Relaxed structures from a DFT study of these cases:
- an inhibitor layer of p-toluidine (bound by toluidine → C7H8N* + ½ H2) on bare Ru(0001)
- a full inhibitor layer of p-toluidine (bound by toluidine → C7H8N* + ½ H2) on bare Ru(0001)

They can include metastable forms and reference structures, such as a clean host or a free molecule. Learned potentials proposed many of the starting structures, and made any amorphous part.

A slab (C14H16N2Ru100), relaxed in r2SCAN+rVV10 with the first 50 atoms held:
132
Lattice="13.485 0 0 -6.7425 11.6784 0 0 0 27.5" pbc="T T F"
Ru 0 1.557 6
Ru 2.697 1.557 6
Ru 5.394 1.557 6
Ru 8.091 1.557 6
Ru 10.788 1.557 6
Ru -1.349 3.893 6
Ru 1.348 3.893 6
Ru 4.045 3.893 6
Ru 6.742 3.893 6
Ru 9.439 3.893 6
Ru -2.697 6.229 6
Ru 0 6.229 6
Ru 2.697 6.229 6
Ru 5.394 6.229 6
Ru 8.091 6.229 6
Ru -4.046 8.564 6
Ru -1.349 8.564 6
Ru 1.348 8.564 6
Ru 4.045 8.564 6
Ru 6.742 8.564 6
Ru -5.394 10.9 6
Ru -2.697 10.9 6
Ru 0 10.9 6
Ru 2.697 10.9 6
Ru 5.394 10.9 6
Ru 1.348 0.779 8.126
Ru 4.045 0.779 8.126
Ru 6.742 0.779 8.126
Ru 9.439 0.779 8.126
Ru 12.136 0.779 8.126
Ru 0 3.114 8.126
Ru 2.697 3.114 8.126
Ru 5.394 3.114 8.126
Ru 8.091 3.114 8.126
Ru 10.788 3.114 8.126
Ru -1.349 5.45 8.126
Ru 1.348 5.45 8.126
Ru 4.045 5.45 8.126
Ru 6.742 5.45 8.126
Ru 9.439 5.45 8.126
Ru -2.697 7.786 8.126
Ru 0 7.786 8.126
Ru 2.697 7.786 8.126
Ru 5.394 7.786 8.126
Ru 8.091 7.786 8.126
Ru -4.046 10.121 8.126
Ru -1.349 10.121 8.126
Ru 1.348 10.121 8.126
Ru 4.045 10.121 8.126
Ru 6.742 10.121 8.126
Ru 5.389 1.566 10.241
Ru 8.088 1.564 10.222
Ru 10.793 1.561 10.242
Ru 9.438 3.891 10.245
Ru 0.001 6.219 10.222
Ru 8.087 6.231 10.244
Ru -2.703 10.899 10.248
Ru 5.395 10.896 10.245
Ru 0.005 1.55 10.261
Ru 2.697 1.556 10.258
Ru -1.342 3.884 10.255
Ru 1.346 3.889 10.251
Ru 4.041 3.895 10.255
Ru 6.74 3.886 10.252
Ru -2.695 6.234 10.269
Ru 2.698 6.23 10.259
Ru 5.395 6.223 10.264
Ru -4.048 8.563 10.254
Ru -1.353 8.561 10.256
Ru 1.359 8.569 10.255
Ru 4.048 8.561 10.263
Ru 6.743 8.563 10.252
Ru -5.393 10.896 10.258
Ru 0.001 10.901 10.256
Ru 2.695 10.904 10.257
Ru 1.358 0.773 12.309
Ru 4.006 0.774 12.294
Ru 6.7 0.773 12.315
Ru 9.489 0.779 12.308
Ru 12.18 0.771 12.29
Ru -0.007 3.054 12.311
Ru 2.723 3.085 12.297
Ru 5.345 3.133 12.312
Ru 10.805 3.099 12.294
Ru -1.371 5.407 12.33
Ru 4.082 5.443 12.301
Ru 6.732 5.476 12.301
Ru 9.399 5.466 12.281
Ru 0.008 7.805 12.296
Ru 2.751 7.794 12.309
Ru 5.402 7.776 12.311
Ru 8.067 7.781 12.297
Ru -4.053 10.137 12.3
Ru -1.387 10.139 12.288
Ru 4.089 10.095 12.289
Ru 6.737 10.119 12.306
Ru 8.094 3.143 12.365
Ru 1.369 5.431 12.352
Ru -2.727 7.794 12.361
Ru 1.375 10.121 12.352
C 8.17 0.032 14.428
C 6.887 0.712 14.437
C 6.853 2.152 14.401
C 9.297 2.259 14.416
C -0.063 4.853 14.434
C -1.38 6.975 14.43
C 1.114 6.992 14.385
C -0.132 7.708 14.419
C 9.383 0.82 14.453
C 8.044 2.961 14.514
C -1.333 5.526 14.477
C 1.193 5.556 14.503
N -2.54 7.692 14.468
N 1.441 10.347 14.474
H 5.913 2.629 14.691
H 10.196 2.809 14.706
H -0.049 3.797 14.716
H 2.009 7.554 14.667
H 2.375 10.027 14.734
H -3.321 7.114 14.778
H -0.133 8.723 14.799
H 6.049 0.172 14.866
H 10.283 0.363 14.854
H -2.19 5.002 14.889
H 2.428 3.872 15.04
H 7.07 4.815 15.028
H 8.831 4.898 15.03
H 3.284 5.42 15.012
C 7.979 4.256 15.275
C 2.333 4.939 15.267
H 2.173 5.048 16.347
H 7.988 4.071 16.357
